Relaxed structures: amorphous SiO2/HfO2 with an oxide layer of 75% Cs and 25% Rb

Each slab has the added oxide between SiO2 below and HfO2 above. Learned potentials melted, quenched and relaxed it. DFT then relaxed only its middle, for up to 12 steps.

A slab (Cs6Hf24O100Rb2Si24), relaxed in r2SCAN:
156
Lattice="10.5 0 0 0 10.5 0 0 0 30" pbc="T T F"
O 3.003 5.303 5.108
O 2.218 7.992 5.142
O 0.328 6.162 5.341
O 0.389 10.054 5.378
Si 1.937 6.441 5.646
O 3.007 0.001 5.671
O 3.948 2.685 5.662
O 8.006 0.011 5.799
O 5.602 4.932 5.888
O 9.13 8.247 5.867
Si 1.809 9.397 5.904
Si 4.059 4.326 5.954
O 8.254 5.712 6.106
Si 9.542 6.713 6.219
Si 9.46 9.825 6.162
Si 3.913 1.186 6.381
O 5.473 0.71 6.537
Si 6.841 5.403 6.886
Si 6.946 0.243 7.043
O 2.064 6.485 7.271
O 3.537 4.511 7.435
O 1.465 8.93 7.466
O 6.519 6.773 7.709
O 10.076 6.903 7.746
O 9.767 10.467 7.652
O 3.166 1.264 7.826
O 7.048 4.171 7.941
O 6.835 9.361 7.913
O 7.665 1.368 7.994
Si 1.074 7.456 8.107
Si 9.141 1.09 8.668
Si 6.793 7.977 8.768
O 10.055 2.446 8.904
O 4.874 3.38 9.025
Si 3.447 4.118 8.962
O 3.591 9.314 9.087
Si 3.393 0.425 9.188
O 2.096 3.275 9.186
Si 6.376 3.835 9.42
O 8.146 7.707 9.634
O 1.115 7.312 9.703
O 3.389 5.477 9.796
O 4.71 0.931 9.95
Si 0.649 3.195 9.866
O 5.666 8.094 9.918
O 2.019 0.598 10.005
O 8.999 0.426 10.13
O 0.219 4.732 10.237
O 6.717 2.581 10.443
O 6.45 5.143 10.382
Si 4.164 8.498 10.385
Si 0.606 6.213 10.8
Si 5.252 2.017 11.053
Si 3.402 6.45 11.069
Si 8.389 7.6 11.232
O 0.774 2.409 11.307
O 4.215 3.178 11.399
Si 1.491 0.932 11.472
O 9.758 6.724 11.529
Si 9.238 0.036 11.7
O 1.912 6.197 11.809
O 4.085 9.37 11.756
O 8.608 9.037 11.903
O 0.381 10.347 11.9
Si 6.177 5.593 11.961
O 4.594 6.086 12.12
O 7.179 6.918 12.057
O 5.347 1.097 12.429
O 2.659 0.934 12.592
Rb 8.932 3.555 12.733
O 8.717 0.993 12.815
Si 4.094 0.095 12.854
O 6.508 4.631 13.152
Cs 3.821 3.699 14.022
O 4.165 10.128 14.346
Cs 7.167 9.975 14.595
Rb 0.392 1.13 14.748
Cs 8.627 6.396 14.814
Cs 2.177 7.967 14.899
O 10.32 3.715 15.476
O 10.046 8.817 15.624
Cs 4.612 0.92 17.173
O 8.281 0.022 17.326
Hf 10.368 4.263 17.276
O 1.287 5.662 17.328
O 1.082 0.227 17.368
Hf 9.989 9.53 17.384
O 8.746 5.372 17.476
Cs 4.685 6.001 17.631
O 10.282 2.744 18.698
O 6.756 2.336 18.816
O 2.684 2.578 18.793
O 2.735 7.95 18.797
O 10.019 7.925 18.813
O 6.842 7.295 18.921
Hf 1.355 6.548 19.139
Hf 7.827 0.699 19.197
Hf 1.361 1.048 19.238
O 6.181 10.062 19.249
O 9.903 0.154 19.304
Hf 8.482 6.264 19.269
O 3.166 0.047 19.362
O 10.332 5.284 19.765
O 4.932 4.475 19.897
O 2.477 5.245 20.039
O 7.979 4.651 20.33
Hf 6.405 3.329 20.475
Hf 3.226 3.474 20.474
Hf 9.853 3.48 20.544
Hf 6.57 8.57 20.461
Hf 2.922 8.946 20.528
Hf 9.995 9.07 20.663
O 8.142 9.914 20.82
O 1.221 10.158 20.846
O 8.311 2.162 20.968
O 1.19 2.481 20.985
O 8.413 7.443 21.027
O 1.21 7.623 20.994
O 4.703 7.96 20.998
O 4.769 2.213 21.114
O 3.001 3.48 22.695
O 6.498 3.481 22.691
O 9.999 3.482 22.692
O 3.001 8.728 22.678
O 6.505 8.731 22.677
O 10.008 8.728 22.676
O 3.002 0.953 22.882
O 6.501 0.955 22.886
O 10.004 0.955 22.88
O 3.004 6.198 22.878
O 6.503 6.202 22.87
O 10.003 6.201 22.876
Hf 1.253 2.069 23.174
Hf 4.752 2.07 23.178
Hf 8.253 2.07 23.175
Hf 1.254 7.316 23.158
Hf 4.753 7.317 23.157
Hf 8.253 7.319 23.156
Hf 3.003 4.734 24.276
Hf 6.502 4.737 24.271
Hf 10.001 4.734 24.274
Hf 3.002 9.977 24.266
Hf 6.503 9.979 24.267
Hf 10.005 9.977 24.264
O 1.248 3.435 24.648
O 8.25 3.44 24.647
O 1.252 8.68 24.634
O 4.756 8.685 24.629
O 8.255 8.686 24.629
O 1.253 0.622 24.695
O 4.749 0.626 24.701
O 8.256 0.626 24.696
O 4.754 3.438 24.652
O 1.253 5.878 24.692
O 4.754 5.883 24.692
O 8.25 5.884 24.69

A slab (Cs6Hf24O100Rb2Si24), relaxed in r2SCAN:
156
Lattice="10.5 0 0 0 10.5 0 0 0 30" pbc="T T F"
O 5.545 3.432 5.242
O 0.218 3.483 5.237
O 7.656 1.917 5.311
O 2.867 2.865 5.276
O 0.972 0.906 5.374
O 0.403 8.743 5.431
O 8.999 10.304 5.431
O 10.279 6.094 5.548
O 8.203 4.44 5.647
Si 1.363 2.436 5.764
Si 7.058 3.302 5.859
Si 9.795 4.607 5.998
O 2.228 7.192 5.96
Si 0.024 10.211 5.952
Si 4.264 2.882 6.122
Si 7.805 0.562 6.176
Si 0.621 7.326 6.171
O 6.435 10.212 6.172
O 4.045 9.175 6.421
O 4.459 1.349 6.65
Si 3.308 7.849 6.969
Si 5.028 10.358 6.954
O 4.31 6.599 7.259
O 1.403 2.57 7.386
O 6.815 3.069 7.43
O 4.238 3.925 7.379
O 10.083 4.404 7.609
O 0.079 10.281 7.59
O 8.265 0.832 7.721
O 2.075 5.135 7.791
O 0.199 7.421 7.756
Si 3.682 5.298 8.013
Si 1.043 3.939 8.186
O 2.537 8.238 8.358
O 5.268 10.115 8.533
Si 9.358 0.05 8.642
Si 7.13 2.884 9.006
Si 1.11 7.778 9.034
O 8.716 9.135 9.092
O 8.724 3.09 9.387
Rb 2.346 0.697 9.535
O 6.625 1.47 9.572
O 3.908 5.391 9.62
O 1.177 3.579 9.713
O 1.024 6.428 9.927
Si 5.718 0.182 10.013
O 9.731 0.894 9.973
O 6.417 3.937 10.027
O 0.747 8.946 10.107
Si 8.102 8.766 10.563
Si 9.245 2.283 10.706
O 6.744 9.613 10.72
O 7.92 7.175 10.756
O 4.509 0.451 10.949
Si 4.143 5.923 11.149
Si 1.328 3.48 11.316
O 5.475 6.768 11.274
Si 1.372 6.439 11.509
O 2.731 2.769 11.602
Si 6.764 3.595 11.603
O 2.918 6.922 11.584
O 8 2.49 11.741
O 10.493 2.65 11.68
Si 0.271 9.063 11.73
O 9.154 9.294 11.694
Si 6.943 6.642 11.993
O 1.174 4.925 12.051
O 5.56 2.788 12.303
O 4.088 4.783 12.286
O 7.207 5.012 12.253
O 0.462 7.495 12.305
O 1.075 10.109 12.547
Si 3.986 3.167 12.657
O 7.092 7.486 13.302
Cs 3.761 9.759 13.283
Cs 7.361 0.158 13.842
O 3.632 2.607 14.063
Cs 9.298 6.47 14.859
Cs 1.107 3.528 15.376
Cs 5.475 6.589 15.678
Cs 0.359 10.329 15.742
Rb 5.621 2.952 16.029
O 8.283 1.156 16.302
O 7.854 4.752 16.448
O 3.235 4.83 16.471
O 1.355 2.402 18.026
Hf 8.326 1.071 18.191
O 9.569 6.634 18.239
O 1.809 6.755 18.22
O 7.03 9.841 18.239
Hf 3.087 5.038 18.326
Hf 8.287 4.961 18.275
O 4.326 6.731 18.341
O 7.032 6.75 18.264
O 9.572 9.873 18.263
O 1.758 10.004 18.275
O 4.228 10.064 18.32
O 4.037 2.99 18.415
O 9.152 3.045 18.387
Hf 2.833 1.258 18.776
Hf 8.212 8.291 18.82
Hf 2.948 8.351 18.81
O 6.62 1.564 19.294
O 6.669 4.595 19.479
O 1.457 4.651 19.58
Hf 0.223 2.967 19.709
Hf 5.651 10.092 19.747
Hf 0.415 6.463 19.782
Hf 5.68 6.551 19.817
Hf 5.405 3.068 19.881
Hf 0.369 10.031 19.869
O 9.499 1.183 20.202
O 1.545 8.292 20.209
O 6.786 8.322 20.237
O 4.289 1.244 20.34
O 1.555 1.254 20.268
O 4.28 4.892 20.274
O 9.544 4.853 20.26
O 4.301 8.34 20.311
O 9.546 8.278 20.334
O 0.191 3.044 21.953
O 5.44 3.043 21.952
O 0.193 6.544 21.955
O 5.443 6.545 21.954
O 0.192 10.043 21.953
O 5.442 10.043 21.954
O 2.913 3.042 22.148
O 8.164 3.041 22.147
O 2.913 6.54 22.149
O 8.165 6.54 22.149
O 2.914 10.039 22.149
O 8.164 10.04 22.149
Hf 4.027 1.29 22.436
Hf 9.277 1.291 22.436
Hf 4.027 4.79 22.437
Hf 9.279 4.79 22.437
Hf 4.029 8.29 22.438
Hf 9.278 8.291 22.437
Hf 1.442 3.039 23.537
Hf 6.691 3.039 23.537
Hf 1.442 6.539 23.54
Hf 6.692 6.539 23.539
Hf 1.442 10.037 23.539
Hf 6.692 10.038 23.537
O 0.146 1.293 23.91
O 5.395 1.294 23.91
O 0.145 4.793 23.911
O 5.396 4.793 23.909
O 0.145 8.294 23.913
O 5.395 8.293 23.913
O 2.587 1.289 23.959
O 7.837 1.288 23.96
O 2.588 4.789 23.963
O 7.838 4.789 23.962
O 2.587 8.287 23.962
O 7.836 8.288 23.961

A slab (Cs6Hf24O100Rb2Si24), relaxed in r2SCAN:
156
Lattice="10.5 0 0 0 10.5 0 0 0 30" pbc="T T F"
O 1.528 5.65 5.17
O 10.086 7.745 5.269
O 4.692 8.739 5.311
O 2.846 0.21 5.419
O 0.362 1.265 5.445
O 2.357 2.89 5.372
O 7.409 8.107 5.358
O 3.949 4.829 5.795
O 2.122 8.178 5.79
O 8.904 10.155 5.839
Si 1.901 1.433 5.933
Si 2.369 4.428 5.925
Si 0.961 7.053 5.851
Si 8.849 8.543 5.991
Si 3.306 9.261 6.017
O 8.444 2.309 6.071
O 6.804 4.389 6.084
Si 5.981 8.136 6.121
Si 9.491 1.085 6.291
Si 5.364 5.053 6.565
O 5.612 6.641 6.605
Si 8.04 3.655 6.894
O 9.398 4.539 7.146
O 1.598 4.3 7.381
O 0.579 6.617 7.369
O 6.166 9.104 7.429
O 1.927 1.31 7.566
O 8.875 8.168 7.565
O 3.611 9.394 7.617
O 9.86 1.13 7.878
Si 0.256 5.11 7.884
O 5.057 4.369 7.996
O 7.438 3.297 8.371
Si 4.966 9.235 8.508
Si 0.757 1.27 8.683
Si 8.383 7.957 9.031
Si 6.138 3.928 9.146
O 0.433 2.62 9.401
O 8.994 6.45 9.402
O 6.868 7.42 9.446
O 5.473 10.472 9.45
O 0.524 5.056 9.509
O 4.379 8.131 9.607
O 0.866 0.048 9.735
O 5.262 2.959 10.031
O 8.649 9.062 10.176
O 2.662 3.527 10.281
Si 1.062 3.773 10.321
O 6.821 4.92 10.294
Si 7.665 6.287 10.362
Rb 8.596 1.37 10.743
Si 3.936 2.76 10.919
O 3.761 1.168 11.01
Si 5.23 0.36 11.057
Si 3.91 8.38 11.151
O 2.478 9.118 11.213
Si 1.109 9.947 11.247
O 0.354 3.375 11.72
O 0.039 8.82 11.722
O 8.222 6.919 11.763
Si 8.91 8.533 11.783
O 4.957 9.429 11.819
O 6.281 1.203 11.856
O 3.895 7.043 12.069
O 1.081 0.777 12.223
O 4.114 3.447 12.384
O 2.002 5.289 12.377
Si 0.585 2.232 12.896
O 8.291 9.233 13.018
Si 2.85 4.122 13.173
Si 2.818 6.506 13.211
Cs 7.23 4.043 13.476
O 9.787 2.081 13.742
O 1.925 2.883 13.696
O 2.153 7.572 14.112
O 3.55 5.23 14.164
Cs 6.255 10.335 14.473
Cs 1.639 10.02 15.34
Cs 9.095 7.323 15.83
Rb 8.925 2.329 16.234
Cs 4.017 2.591 16.186
Cs 4.532 7.316 16.267
O 7.708 4.794 16.529
O 4.232 10.203 16.568
O 6.521 8.691 18.223
O 2.375 0.97 18.442
O 5.702 3.576 18.372
O 2.546 3.704 18.44
O 9.726 3.664 18.361
Hf 7.727 4.899 18.444
O 9.536 8.936 18.418
O 2.29 8.958 18.352
O 6.063 0.802 18.524
O 9.496 0.916 18.5
O 5.911 6.077 18.539
O 2.548 6.183 18.509
O 9.582 6.163 18.454
Hf 4.104 10.236 18.489
Hf 0.787 4.882 18.916
Hf 7.785 10.09 18.949
Hf 0.708 10.121 18.973
Hf 4.234 4.867 19.051
O 4.333 8.66 19.813
O 7.729 3.412 19.914
Hf 6.109 7.556 19.927
Hf 2.508 2.3 20.023
Hf 5.975 2.262 19.956
Hf 9.491 2.361 19.973
Hf 9.489 7.511 20.002
Hf 2.531 7.611 19.956
O 0.776 3.482 20.338
O 4.192 0.96 20.361
O 4.221 3.475 20.446
O 7.789 6.218 20.366
O 0.743 8.71 20.358
O 7.81 8.76 20.417
O 0.755 0.962 20.479
O 7.762 0.979 20.489
O 0.757 6.203 20.452
O 4.239 6.256 20.517
O 2.502 2.124 22.127
O 6.003 2.123 22.129
O 9.505 2.126 22.128
O 2.505 7.373 22.127
O 6.004 7.373 22.124
O 9.503 7.375 22.126
O 2.508 4.847 22.323
O 6.006 4.846 22.324
O 9.506 4.848 22.322
O 2.51 10.098 22.325
O 6.006 10.097 22.325
O 9.506 10.098 22.323
Hf 0.758 0.711 22.611
Hf 4.259 0.712 22.614
Hf 7.756 0.712 22.613
Hf 0.757 5.962 22.609
Hf 4.257 5.961 22.611
Hf 7.756 5.962 22.61
Hf 2.506 3.375 23.712
Hf 6.006 3.376 23.713
Hf 9.507 3.376 23.712
Hf 2.507 8.625 23.711
Hf 6.006 8.624 23.711
Hf 9.505 8.626 23.711
O 0.757 2.079 24.084
O 4.254 2.084 24.084
O 7.756 2.083 24.084
O 0.756 4.521 24.134
O 4.257 4.524 24.141
O 7.757 4.524 24.138
O 0.755 7.33 24.081
O 4.258 7.333 24.081
O 7.754 7.332 24.081
O 0.757 9.77 24.134
O 4.257 9.773 24.143
O 7.756 9.773 24.139

A slab (Cs6Hf24O100Rb2Si24), relaxed in r2SCAN:
156
Lattice="10.5 0 0 0 10.5 0 0 0 30" pbc="T T F"
O 2.196 9.582 5.145
O 3.457 1.497 5.284
O 4.907 9.695 5.303
O 2.229 6.995 5.43
O 3.56 4.339 5.527
O 10.252 8.343 5.66
Si 3.481 10.419 5.715
Si 1.383 8.343 5.864
O 7.583 8.795 5.915
Si 3.714 2.834 6.214
Si 2.72 5.62 6.194
O 10.402 2.577 6.425
Si 6.082 9.27 6.38
O 9.355 0.16 6.5
O 1.267 4.969 6.514
Si 9.071 9.065 6.571
O 5.261 2.635 6.734
O 6.335 0.138 7.195
Si 0.986 3.529 7.188
O 5.471 8.047 7.244
Si 9.438 1.567 7.281
O 2.467 2.821 7.311
O 7.912 2.169 7.433
O 3.667 6.087 7.44
O 3.37 10.364 7.355
O 1.453 8.596 7.47
Si 6.341 1.71 7.55
O 9.073 8.654 8.159
Si 4.519 7.212 8.252
Si 2.511 9.425 8.373
O 0.241 3.894 8.562
O 10.253 1.353 8.675
O 9.43 6.233 8.9
O 3.45 8.221 8.963
O 5.733 1.691 9.059
O 5.618 6.918 9.417
O 1.737 10.314 9.417
Si 9.322 7.745 9.513
Si 9.869 4.765 9.665
O 6.521 9.725 9.758
Si 0.492 0.722 9.927
Cs 3.769 3.879 10.091
Si 6.002 0.681 10.326
O 8.717 3.72 10.273
Si 6.35 8.168 10.267
O 7.924 7.737 10.432
O 0.102 8.147 10.461
O 9.833 0.15 10.867
O 0.289 5.211 10.891
O 4.61 0.245 11.084
O 1.17 1.651 11.089
O 6.999 1.648 11.191
O 2.648 8.761 11.543
Si 8.151 2.812 11.58
O 5.397 8.282 11.58
Si 1.044 8.484 11.844
Si 4.151 9.356 11.986
O 2.664 5.196 12.115
Si 0.108 0.974 12.268
Si 1.133 5.441 12.287
O 9.27 1.993 12.396
O 7.483 3.918 12.57
O 0.831 7.076 12.685
O 0.511 9.776 12.742
Rb 3.704 2.034 13.24
O 0.436 4.455 13.408
Cs 8.289 7.938 13.392
O 4.213 9.683 13.508
O 0.85 1.643 13.62
Si 6.869 4.062 14.107
O 5.316 3.901 14.17
Si 0.858 3.135 14.352
Cs 3.761 6.189 14.575
O 7.336 5.504 14.823
O 7.564 2.84 14.996
O 2.216 3.377 15.11
O 10.15 3.048 15.457
Si 8.705 2.943 16.135
Cs 3.944 9.67 16.205
Cs 0.12 9.848 16.227
Rb 0.911 5.145 16.848
Hf 7.439 6.006 16.797
O 8.436 4.268 17.044
O 5.821 7.205 17.02
O 8.702 1.667 17.143
Cs 5.167 2.619 17.075
O 8.905 7.185 17.211
O 2.137 7.517 17.25
O 3.365 0.858 18.779
O 0.381 0.817 18.902
O 3.236 3.616 18.86
O 0.237 3.412 18.998
O 7.009 6.038 19.047
Hf 5.58 7.611 18.972
O 3.959 8.85 18.954
O 7.312 8.844 18.968
Hf 9.122 2.14 19.07
Hf 2.304 7.575 19.11
O 0.241 8.47 19.096
O 7.343 3.055 19.172
Hf 8.938 7.586 19.238
Hf 1.965 2.075 19.384
O 4.12 6.356 19.532
O 1.684 5.86 20.034
O 9.198 5.882 20.25
O 8.837 0.637 20.366
Hf 7.33 4.498 20.426
Hf 3.603 4.664 20.43
Hf 3.779 10.249 20.447
O 5.559 0.674 20.513
Hf 0.297 10.002 20.504
Hf 0.232 4.648 20.605
Hf 7.127 10.043 20.631
O 1.979 0.78 20.938
O 2.05 8.767 20.915
O 9.049 3.393 21.037
O 5.455 3.975 20.952
O 5.626 8.547 20.989
O 9.006 8.681 21.023
O 1.963 3.438 21.072
O 0.256 4.631 22.671
O 3.755 4.63 22.673
O 7.258 4.632 22.672
O 0.256 9.88 22.653
O 3.753 9.879 22.653
O 7.255 9.879 22.655
O 0.258 2.108 22.862
O 3.76 2.106 22.862
O 7.259 2.108 22.863
O 0.256 7.353 22.854
O 3.757 7.354 22.856
O 7.257 7.353 22.855
Hf 2.007 8.471 23.138
Hf 5.508 8.47 23.138
Hf 9.008 8.469 23.138
Hf 2.009 3.222 23.158
Hf 5.508 3.222 23.159
Hf 9.008 3.224 23.158
Hf 0.258 0.633 24.241
Hf 3.758 0.632 24.241
Hf 7.259 0.633 24.242
Hf 0.257 5.889 24.251
Hf 3.757 5.891 24.252
Hf 7.257 5.89 24.252
O 2.005 4.598 24.627
O 5.507 4.598 24.626
O 9.006 4.598 24.627
O 2.008 9.845 24.606
O 5.506 9.845 24.605
O 9.01 9.843 24.606
O 2.009 1.783 24.677
O 5.51 1.783 24.68
O 9.008 1.782 24.68
O 2.006 7.039 24.671
O 5.507 7.04 24.673
O 9.007 7.039 24.673

A slab (Cs6Hf24O100Rb2Si24), relaxed in r2SCAN:
156
Lattice="10.5 0 0 0 10.5 0 0 0 30" pbc="T T F"
O 2.8 1.732 5.068
O 3.78 4.45 5.162
O 2.109 9.531 5.301
O 5.702 6.305 5.416
O 2.849 6.98 5.493
Si 4.111 5.93 5.812
Si 3.501 2.99 5.851
O 8.087 7.658 5.887
Si 2.239 0.499 5.999
Si 1.842 8.138 6.142
O 0.204 7.961 6.199
O 4.866 2.257 6.341
O 8.111 5.045 6.289
Si 7.133 6.383 6.289
O 0.777 1.049 6.426
O 9.102 10.183 6.404
O 8.94 2.442 6.714
Si 9.228 8.556 6.656
Si 9.775 1.052 7.013
O 2.535 3.349 7.115
O 3.264 0.193 7.28
Si 8.142 3.76 7.314
O 4.159 5.885 7.436
O 6.579 3.515 7.592
O 2.259 8.384 7.711
Si 5.511 2.351 7.815
O 6.653 6.576 7.831
O 4.837 8.443 7.845
O 8.918 8.432 8.247
Si 3.508 9.333 8.174
Si 5.133 6.892 8.279
O 6.283 1.079 8.461
O 9.939 0.973 8.633
Si 2.794 3.078 8.684
O 8.663 4.085 8.825
O 4.367 2.756 8.884
O 1.805 1.975 9.26
O 2.509 4.462 9.472
Si 8.363 8.639 9.752
O 3.658 9.604 9.76
Si 0.447 1.316 9.852
O 4.92 6.66 9.867
Si 6.723 0.929 10.038
O 7.681 10.109 10.046
O 7.322 7.475 10.131
Si 7.934 3.9 10.268
O 6.615 4.833 10.416
O 7.435 2.345 10.468
O 0.906 10.46 10.597
Si 6.294 6.389 10.745
O 9.625 8.358 10.723
O 5.346 0.739 10.93
O 10.279 2.295 10.937
Si 2.405 4.999 10.956
O 0.954 5.63 11.08
Si 4.349 9.941 11.211
O 8.927 4.614 11.334
O 5.382 8.931 11.912
O 3.439 4.832 12.057
Si 10.234 5.187 12.083
O 2.999 10.134 12.17
Si 1.341 10.315 12.159
O 6.28 6.641 12.336
Si 9.593 8.18 12.335
Si 10.275 2.311 12.626
O 9.862 6.61 12.793
O 8.084 8.576 12.814
O 0.397 9.116 12.801
O 1.057 1.243 12.905
O 0.3 3.906 12.925
Si 6.438 8.181 13.005
O 8.965 1.962 13.353
Rb 3.71 2.38 13.383
Cs 6.93 4.02 14.016
O 5.989 8.338 14.476
Rb 4.095 6.27 14.917
O 4.474 3.633 15.478
Cs 8.53 0.098 15.788
Cs 3.769 9.75 16.6
Cs 1.593 3.84 16.654
O 6.905 4.415 16.706
O 3.035 7.074 17.158
Hf 5.125 3.302 17.266
O 6.725 1.899 17.394
O 9.813 2.235 17.468
O 3.726 1.892 17.639
Hf 8.253 3.408 17.783
Cs 6.937 7.118 17.82
Cs 0.079 7.286 17.794
O 4.547 4.746 18.623
O 8.88 5.027 18.73
O 8.586 0.062 19.026
Hf 3.306 6.503 18.988
O 1.469 0.173 19.1
O 1.626 5.368 19.066
O 5.176 10.205 19.109
O 1.576 2.647 19.202
Hf 6.71 1.05 19.369
Hf 10.357 1.528 19.406
Hf 3.263 1.542 19.594
O 8.02 2.706 19.635
O 5.309 2.466 19.727
O 5.063 7.206 19.656
O 2.826 8.201 20.065
O 10.285 8.376 20.321
O 7.006 8.377 20.625
Hf 5.045 8.902 20.634
Hf 1.51 4.201 20.661
Hf 4.927 4.267 20.689
Hf 8.738 4.441 20.697
Hf 1.454 9.426 20.712
O 10.25 3.029 20.758
Hf 8.639 9.412 20.754
O 3.253 3.01 20.975
O 3.314 0.116 21.127
O 6.796 5.064 21.081
O 3.345 5.513 21.118
O 10.29 0.349 21.169
O 6.952 0.398 21.211
O 10.348 5.509 21.221
O 1.575 4.3 22.82
O 5.076 4.299 22.816
O 8.576 4.298 22.818
O 1.575 9.549 22.816
O 5.076 9.547 22.817
O 8.575 9.548 22.818
O 1.576 1.576 23.014
O 5.076 1.575 23.013
O 8.577 1.576 23.014
O 1.577 6.827 23.011
O 5.076 6.826 23.014
O 8.578 6.825 23.014
Hf 3.325 0.463 23.299
Hf 6.826 0.462 23.301
Hf 10.325 0.464 23.301
Hf 3.325 5.713 23.302
Hf 6.826 5.713 23.302
Hf 10.327 5.713 23.302
Hf 1.576 3.049 24.402
Hf 5.076 3.049 24.4
Hf 8.576 3.05 24.402
Hf 1.577 8.298 24.4
Hf 5.077 8.299 24.401
Hf 8.578 8.298 24.401
O 3.325 1.902 24.825
O 6.826 1.903 24.826
O 10.327 1.904 24.826
O 3.329 4.343 24.774
O 6.822 4.343 24.775
O 10.323 4.345 24.776
O 3.325 7.153 24.826
O 6.827 7.153 24.826
O 10.329 7.152 24.826
O 3.324 9.593 24.772
O 6.826 9.593 24.774
O 10.325 9.593 24.774

A slab (Cs6Hf24O100Rb2Si24), relaxed in r2SCAN:
156
Lattice="10.5 0 0 0 10.5 0 0 0 31" pbc="T T F"
O 2.996 5.014 5.457
O 5.246 6.572 5.798
O 5.366 3.873 5.858
Si 4.455 5.193 6.16
O 0.257 4.085 6.421
O 7.318 8.254 6.392
Si 1.819 4.564 6.524
O 7.016 1.911 6.597
O 10.146 8.079 6.746
Si 5.887 7.631 6.882
O 3.101 0.407 6.978
O 2.465 3.141 7.046
Si 5.922 2.995 7.118
O 4.772 8.794 7.135
O 1.563 6.036 7.188
Si 8.675 8.676 7.23
O 8.685 10.321 7.279
Si 8.118 1.306 7.631
Si 0.922 7.451 7.627
O 2.119 8.527 7.564
Si 3.167 1.871 7.726
O 9.255 2.443 7.742
Si 3.418 9.474 7.711
O 4.248 5.209 7.818
O 4.739 2.2 7.874
Si 10.026 3.853 7.875
O 6.521 4.073 8.209
O 9.201 5.213 8.275
O 6.17 6.789 8.256
Si 5.619 5.339 8.728
O 8.483 7.932 8.656
O 7.323 1.287 9.045
O 0.644 3.569 9.029
O 0.328 7.123 9.12
O 2.486 1.594 9.181
Si 9.276 6.598 9.174
O 3.622 9.763 9.314
O 4.956 4.773 10.133
Si 3.21 0.596 10.213
O 0.08 0.974 10.321
O 9.042 3.013 10.305
Si 0.136 2.644 10.354
Si 7.748 2.064 10.471
O 4.414 1.639 10.681
O 9.016 6.545 10.743
O 6.55 3.053 10.855
Si 4.982 3.244 10.891
O 2.232 10.414 11.304
Cs 2.174 5.93 11.458
O 10.419 8.936 11.516
Si 0.561 10.436 11.526
O 0.964 3.069 11.671
O 7.922 1.169 11.811
Si 9.348 7.648 12.004
Rb 6.065 9.628 11.986
O 4.223 3.626 12.256
O 7.987 8.158 12.558
O 0.379 0.678 12.948
O 10.181 6.627 12.968
O 9.559 2.78 13.161
Si 8.275 1.853 13.327
O 2.418 1.973 13.323
Si 0.702 2.336 13.254
Si 3.855 2.556 13.45
O 4.942 1.281 13.556
O 7.024 2.879 13.773
O 1.93 6.553 14.29
O 8.251 0.707 14.412
Si 0.36 6.54 14.502
Si 5.84 2.183 14.644
Cs 7.36 6.242 14.747
Cs 2.24 9.448 14.669
O 0.882 2.898 14.82
O 4.542 3.247 14.802
O 10.264 7.88 15.211
O 10.244 5.196 15.278
O 6.225 1.525 16.025
Si 0.001 3.704 15.976
O 9.132 2.852 16.186
Hf 8.21 1.061 16.492
O 8.361 9.636 16.698
Cs 3.022 5.74 16.853
Hf 9.964 8.497 17.119
Cs 2.821 1.627 17.344
O 0.794 3.717 17.387
O 6.118 6.865 17.64
Rb 5.718 9.622 17.573
O 0.754 9.842 17.583
Cs 6.801 4.092 17.713
O 0.46 6.862 17.687
O 7.626 1.341 18.369
O 0.001 1.518 19.235
O 9.446 8.464 19.208
O 9.475 4.978 19.295
O 4.517 5.064 19.315
O 4.266 8.326 19.285
Hf 5.506 6.783 19.438
O 5.034 1.441 19.532
Hf 0.419 3.409 19.579
Hf 0.262 6.672 19.624
Hf 0.43 10.14 19.691
O 1.615 5.283 20.028
Hf 6.883 1.368 20.148
O 2.296 0.057 20.244
O 2.334 2.916 20.161
O 1.436 8.193 20.246
O 7.1 9.9 20.519
O 7.263 3.313 20.56
O 7.21 6.694 20.569
Hf 3.596 1.476 20.945
Hf 3.37 4.772 20.889
Hf 3.258 8.655 20.923
Hf 8.389 4.854 21.003
Hf 8.359 8.503 20.991
O 9.948 3.507 21.367
O 4.164 6.715 21.378
O 9.67 6.711 21.419
O 9.822 9.954 21.37
O 4.498 3.227 21.528
O 4.456 10.195 21.529
O 3.248 1.47 23.087
O 8.498 1.47 23.076
O 3.249 4.949 23.085
O 8.499 4.948 23.078
O 3.261 8.459 23.082
O 8.512 8.459 23.073
O 0.529 1.461 23.283
O 5.777 1.461 23.282
O 0.529 4.954 23.283
O 5.778 4.954 23.282
O 0.539 8.457 23.273
O 5.787 8.458 23.27
Hf 4.66 3.208 23.573
Hf 9.912 3.207 23.566
Hf 4.673 6.707 23.564
Hf 9.925 6.705 23.56
Hf 4.672 10.208 23.566
Hf 9.925 10.208 23.558
Hf 2.002 1.458 24.674
Hf 7.255 1.459 24.665
Hf 2.004 4.954 24.673
Hf 7.255 4.954 24.666
Hf 2.01 8.456 24.667
Hf 7.262 8.457 24.658
O 8.549 3.209 25.046
O 3.307 6.706 25.037
O 8.557 6.706 25.028
O 3.306 10.21 25.038
O 8.557 10.21 25.027
O 0.855 3.207 25.096
O 3.298 3.21 25.055
O 6.107 3.209 25.095
O 0.865 6.71 25.09
O 6.117 6.712 25.086
O 0.865 10.204 25.089
O 6.118 10.205 25.088
